Relaxed surfaces of LaAlO3 (Pm-3m)

Miller indices refer to the conventional cell with roughly a = 3.8 Å. A slab's termination, or an adsorbate's site, needn't be the most stable one. Unless it was free, the lattice is the bulk crystal's, which may come from another functional.

A (110) slab (12 Al, 12 La and 36 O atoms), relaxed in r2SCAN with the first 24 atoms held:
60
Lattice="5.3412 0 0 0 7.5535 0 0 0 31.6635" pbc="T T F"
O 1.335 1.888 13.161
O 4.006 1.888 13.161
O 1.335 5.665 13.161
O 4.006 5.665 13.161
La 0 0 14.496
O 2.671 0 14.496
Al 2.671 1.888 14.496
La 0 3.777 14.496
O 2.671 3.777 14.496
Al 2.671 5.665 14.496
O 1.335 1.888 15.832
O 4.006 1.888 15.832
O 1.335 5.665 15.832
O 4.006 5.665 15.832
O 0 0 17.167
La 2.671 0 17.167
Al 0 1.888 17.167
O 0 3.777 17.167
La 2.671 3.777 17.167
Al 0 5.665 17.167
O 1.335 1.888 18.502
O 4.006 1.888 18.502
O 1.335 5.665 18.502
O 4.006 5.665 18.502
O 0.98 1.888 8.088
O 4.361 5.665 8.088
La 0 0 9.049
La 0 3.777 9.049
O 2.671 0 9.058
O 2.671 3.777 9.058
Al 2.444 1.888 9.181
Al 2.897 5.665 9.181
O 4.078 1.888 10.253
O 1.263 5.665 10.253
O 1.455 1.888 10.661
O 3.886 5.665 10.661
O 0 0 11.795
La 2.671 0 11.823
Al 0.019 1.888 11.807
O 0 3.777 11.795
La 2.671 3.777 11.823
Al 5.322 5.665 11.807
La 0 0 19.84
La 0 3.777 19.84
O 2.671 0 19.868
Al 2.69 1.888 19.856
O 2.671 3.777 19.868
Al 2.651 5.665 19.856
O 4.126 1.888 21.002
O 1.215 5.665 21.002
O 1.407 1.888 21.411
O 3.934 5.665 21.411
Al 5.115 1.888 22.482
Al 0.226 5.665 22.482
O 0 0 22.606
La 2.671 0 22.615
O 0 3.777 22.606
La 2.671 3.777 22.615
O 3.651 1.888 23.575
O 1.69 5.665 23.575

A (211) slab (7 Al, 7 La and 21 O atoms), relaxed in r2SCAN:
35
Lattice="5.3412 0 0 0 6.5415 0 0 0 26.433" pbc="T T F"
O 0.103 0.04 7.548
La 5.336 2.011 8.514
O 2.879 1.869 8.719
Al 0.073 5.379 8.757
O 1.398 4.342 9.238
O 4.077 4.366 9.257
Al 2.743 3.241 9.99
O 0.047 0.002 10.15
La 2.734 0.019 10.171
O 1.39 2.186 10.869
O 4.1 2.226 10.966
O 2.723 4.375 11.622
Al 0.078 1.106 11.683
La 0.075 4.289 11.687
O 1.416 0.01 12.441
O 4.076 0.019 12.466
O 0.129 2.181 13.217
La 2.751 2.181 13.217
Al 2.741 5.451 13.217
O 4.076 4.343 13.967
O 1.416 4.351 13.992
La 0.075 0.072 14.746
Al 0.078 3.255 14.75
O 2.723 6.527 14.811
O 4.1 2.135 15.467
O 1.39 2.175 15.564
La 2.734 4.342 16.262
O 0.047 4.359 16.283
Al 2.743 1.12 16.443
O 1.398 0.019 17.195
O 4.077 6.537 17.176
O 2.879 2.492 17.714
Al 0.073 5.523 17.676
La 5.336 2.35 17.919
O 0.103 4.321 18.885

A (210) slab (14 Al, 14 La and 42 O atoms), relaxed in r2SCAN:
70
Lattice="7.5535 0 0 0 8.4451 0 0 0 27.4631" pbc="T T F"
O 6.76 2.089 7.548
La 7.423 8.41 7.936
O 1.685 4.129 8.057
O 5.838 6.619 8.644
O 1.757 6.829 8.604
O 3.891 2.709 8.685
Al 5.579 2.34 8.77
Al 2.148 2.65 8.822
La 3.615 5.464 9.057
O 1.608 0.996 9.237
La 0.112 5.12 9.468
O 5.785 0.807 9.605
O 5.983 3.403 10.167
Al 1.913 7.673 10.245
O 3.769 7.625 10.296
Al 5.648 7.56 10.332
O 0.037 7.619 10.438
O 1.841 3.211 10.487
O 1.978 5.877 11.09
La 0.045 1.672 11.302
La 3.84 1.667 11.282
O 5.651 5.932 11.253
O 1.988 0.078 11.976
O 3.849 4.132 12.02
Al 1.946 4.218 12.032
Al 5.718 4.234 11.994
O 5.61 8.437 12.04
O 0.042 4.282 12.064
O 5.731 2.504 12.832
La 3.819 6.7 12.818
La 0.024 6.716 12.864
O 1.907 2.569 12.977
O 0.036 0.785 13.689
Al 5.702 0.816 13.717
Al 1.925 0.873 13.746
O 1.947 5.128 13.693
O 3.813 0.904 13.774
O 5.723 5.006 13.77
O 5.684 7.565 14.486
La 0.042 3.434 14.645
La 3.801 3.418 14.599
O 1.954 7.63 14.632
O 1.834 1.697 15.423
O 3.818 5.852 15.399
Al 5.723 5.916 15.432
O 0.072 6.002 15.443
O 5.764 1.611 15.487
Al 1.941 5.9 15.469
La 0.064 0.022 16.181
La 3.822 0.017 16.161
O 1.874 4.202 16.21
O 5.754 4.257 16.373
O 3.813 2.515 17.025
O 5.618 6.923 16.976
Al 1.872 2.574 17.131
Al 5.69 2.461 17.218
O 7.546 2.51 17.167
O 2.206 6.731 17.296
O 2.008 0.882 17.859
La 3.889 5.014 17.996
O 5.385 0.693 18.227
La 7.391 4.67 18.406
Al 5.925 7.484 18.641
Al 1.803 7.794 18.694
O 2.061 3.515 18.819
O 0.114 7.425 18.778
O 5.534 3.305 18.859
O 5.461 6.005 19.407
La 3.646 1.724 19.527
O 2.983 8.045 19.915

A (310) slab (18 Al, 18 La and 54 O atoms), relaxed in r2SCAN with the first 34 atoms held:
90
Lattice="7.5535 0 0 0 11.9432 0 0 0 26.3889" pbc="T T F"
O 1.888 5.374 11.403
O 5.665 5.374 11.403
O 1.888 11.346 11.403
O 5.665 11.346 11.403
O 0 3.583 12
Al 1.888 3.583 12
O 3.777 3.583 12
Al 5.665 3.583 12
La 0 9.555 12
La 3.777 9.555 12
O 1.888 1.791 12.597
O 5.665 1.791 12.597
O 1.888 7.763 12.597
O 5.665 7.763 12.597
O 0 0 13.194
Al 1.888 0 13.194
O 3.777 0 13.194
Al 5.665 0 13.194
La 0 5.972 13.194
La 3.777 5.972 13.194
O 1.888 4.18 13.792
O 5.665 4.18 13.792
O 1.888 10.152 13.792
O 5.665 10.152 13.792
La 0 2.389 14.389
La 3.777 2.389 14.389
O 0 8.36 14.389
Al 1.888 8.36 14.389
O 3.777 8.36 14.389
Al 5.665 8.36 14.389
O 1.888 0.597 14.986
O 5.665 0.597 14.986
O 1.888 6.569 14.986
O 5.665 6.569 14.986
O 1.888 9.667 7.866
O 1.888 4.172 8.086
O 3.925 2.524 8.328
O 7.405 2.524 8.328
Al 1.888 2.422 8.471
Al 5.665 2.165 8.596
La 0.14 8.371 8.583
La 3.637 8.371 8.583
O 5.665 6.438 8.896
O 1.888 0.666 8.997
O 1.888 6.775 8.961
O 5.665 0.526 9.107
Al 1.888 10.8 9.386
La 0.077 4.734 9.495
La 3.699 4.734 9.495
O 3.809 10.626 9.563
O 7.522 10.626 9.563
Al 5.665 10.81 9.715
O 5.665 8.939 9.978
O 5.665 3.071 10.16
O 1.888 2.896 10.263
O 1.888 8.987 10.326
Al 5.665 7.078 10.732
La 0.061 1.154 10.772
La 3.716 1.154 10.772
Al 1.888 7.169 10.838
O 3.788 7.196 10.781
O 7.543 7.196 10.781
O 0.011 4.747 15.608
O 3.766 4.747 15.608
Al 5.665 4.774 15.55
La 3.838 10.789 15.617
La 7.493 10.789 15.617
Al 1.888 4.865 15.656
O 5.665 2.956 16.063
O 5.665 9.047 16.125
O 1.888 8.873 16.228
O 1.888 3.004 16.411
Al 1.888 1.133 16.674
O 0.032 1.318 16.826
O 3.745 1.318 16.826
La 3.854 7.209 16.894
La 7.476 7.209 16.894
Al 5.665 1.143 17.003
O 1.888 11.417 17.281
O 5.665 5.168 17.428
O 5.665 11.278 17.392
O 1.888 5.506 17.493
La 3.917 3.572 17.806
La 7.414 3.572 17.806
Al 1.888 9.778 17.792
Al 5.665 9.522 17.918
O 0.148 9.419 18.061
O 3.629 9.419 18.061
O 5.665 7.771 18.303
O 5.665 2.276 18.523

A (100) slab (8 Al, 8 La and 24 O atoms), relaxed in r2SCAN:
40
Lattice="3.7768 0 0 0 7.5535 0 0 0 30.7471" pbc="T T F"
O 1.888 5.972 7.745
La 0 7.261 7.99
O 0 1.801 9.473
O 1.888 0.099 9.615
Al 1.888 5.517 9.59
O 0 5.726 9.732
Al 1.888 1.941 9.803
O 1.888 3.735 9.825
La 0 3.817 11.539
O 1.888 1.85 11.605
O 1.888 5.715 11.553
La 0 7.523 11.599
O 0 1.894 13.485
Al 1.888 1.894 13.489
O 1.888 3.785 13.466
O 0 5.667 13.456
Al 1.888 5.668 13.47
O 1.888 7.553 13.496
La 0 0.005 15.384
O 1.888 1.892 15.381
La 0 3.781 15.363
O 1.888 5.669 15.366
O 1.888 0.009 17.281
O 0 1.89 17.291
Al 1.888 1.891 17.277
O 1.888 3.776 17.251
O 0 5.671 17.262
Al 1.888 5.671 17.258
La 0 3.746 19.148
O 1.888 5.627 19.142
La 0 0.04 19.209
O 1.888 1.938 19.194
Al 1.888 5.718 20.944
O 1.888 7.512 20.922
O 0 1.949 21.015
O 1.888 3.876 21.132
Al 1.888 1.741 21.157
O 0 5.577 21.274
La 0 3.484 22.757
O 1.888 2.196 23.003

A (110) slab (16 Al, 16 La and 48 O atoms), relaxed in r2SCAN with the first 24 atoms held:
80
Lattice="5.3412 0 0 0 7.5535 0 0 0 37.0046" pbc="T T F"
O 1.335 1.888 15.832
O 4.006 1.888 15.832
O 1.335 5.665 15.832
O 4.006 5.665 15.832
O 0 0 17.167
La 2.671 0 17.167
Al 0 1.888 17.167
O 0 3.777 17.167
La 2.671 3.777 17.167
Al 0 5.665 17.167
O 1.335 1.888 18.502
O 4.006 1.888 18.502
O 1.335 5.665 18.502
O 4.006 5.665 18.502
La 0 0 19.838
O 2.671 0 19.838
Al 2.671 1.888 19.838
La 0 3.777 19.838
O 2.671 3.777 19.838
Al 2.671 5.665 19.838
O 1.335 1.888 21.173
O 4.006 1.888 21.173
O 1.335 5.665 21.173
O 4.006 5.665 21.173
O 1.004 1.888 8.092
O 4.337 5.665 8.092
La 0 0 9.027
La 0 3.777 9.027
O 2.671 0 9.067
O 2.671 3.777 9.067
Al 2.459 1.888 9.188
Al 2.883 5.665 9.188
O 4.114 1.888 10.192
O 1.227 5.665 10.192
O 1.491 1.888 10.697
O 3.851 5.665 10.697
O 0 0 11.775
La 2.671 0 11.81
Al 0.004 1.888 11.788
O 0 3.777 11.775
La 2.671 3.777 11.81
Al 5.338 5.665 11.788
O 3.897 1.888 13.024
O 1.445 5.665 13.024
O 1.206 1.888 13.257
O 4.135 5.665 13.257
La 0 0 14.49
O 2.671 0 14.48
Al 2.637 1.888 14.484
La 0 3.777 14.49
O 2.671 3.777 14.48
Al 2.704 5.665 14.484
O 0 0 22.525
La 2.671 0 22.514
Al 5.308 1.888 22.52
O 0 3.777 22.525
La 2.671 3.777 22.514
Al 0.033 5.665 22.52
O 3.877 1.888 23.747
O 1.464 5.665 23.747
O 1.226 1.888 23.981
O 4.115 5.665 23.981
La 0 0 25.195
O 2.671 0 25.23
Al 2.674 1.888 25.216
La 0 3.777 25.195
O 2.671 3.777 25.23
Al 2.667 5.665 25.216
O 4.161 1.888 26.307
O 1.18 5.665 26.307
O 1.444 1.888 26.812
O 3.897 5.665 26.812
Al 5.129 1.888 27.817
Al 0.212 5.665 27.817
O 0 0 27.937
O 0 3.777 27.937
La 2.671 0 27.978
La 2.671 3.777 27.978
O 3.675 1.888 28.913
O 1.666 5.665 28.913

A (211) slab (11 Al, 11 La and 33 O atoms), relaxed in r2SCAN with the first 23 atoms held:
55
Lattice="5.3412 0 0 0 6.5415 0 0 0 32.6004" pbc="T T F"
O 0 2.181 13.217
La 2.671 2.181 13.217
Al 2.671 5.451 13.217
O 1.335 4.361 13.987
O 4.006 4.361 13.987
La 0 0 14.758
O 2.671 0 14.758
Al 0 3.271 14.758
O 1.335 2.181 15.529
O 4.006 2.181 15.529
Al 2.671 1.09 16.3
O 0 4.361 16.3
La 2.671 4.361 16.3
O 1.335 0 17.071
O 4.006 0 17.071
La 0 2.181 17.842
O 2.671 2.181 17.842
Al 0 5.451 17.842
O 1.335 4.361 18.613
O 4.006 4.361 18.613
O 0 0 19.384
La 2.671 0 19.384
Al 2.671 3.271 19.384
O 0.014 0.034 7.543
La 5.264 2.001 8.512
O 2.768 1.865 8.718
Al 5.335 5.375 8.755
O 1.311 4.33 9.247
O 3.99 4.37 9.256
Al 2.665 3.236 9.99
O 5.329 0.004 10.142
La 2.657 0.017 10.174
O 1.323 2.187 10.901
O 4.032 2.219 10.94
O 2.654 4.365 11.632
Al 5.34 1.101 11.686
La 5.338 4.284 11.679
O 1.336 0.01 12.446
O 3.997 0.007 12.441
O 1.336 2.17 20.155
O 3.997 2.173 20.16
Al 5.34 1.08 20.914
La 5.338 4.438 20.922
O 2.654 4.357 20.969
O 1.323 6.535 21.7
O 4.032 6.503 21.661
La 2.657 2.163 22.427
O 5.329 2.176 22.458
Al 2.665 5.486 22.61
O 3.99 4.352 23.344
O 1.311 4.392 23.353
Al 5.335 3.347 23.845
O 2.768 0.316 23.883
La 5.264 0.179 24.088
O 0.014 2.147 25.057
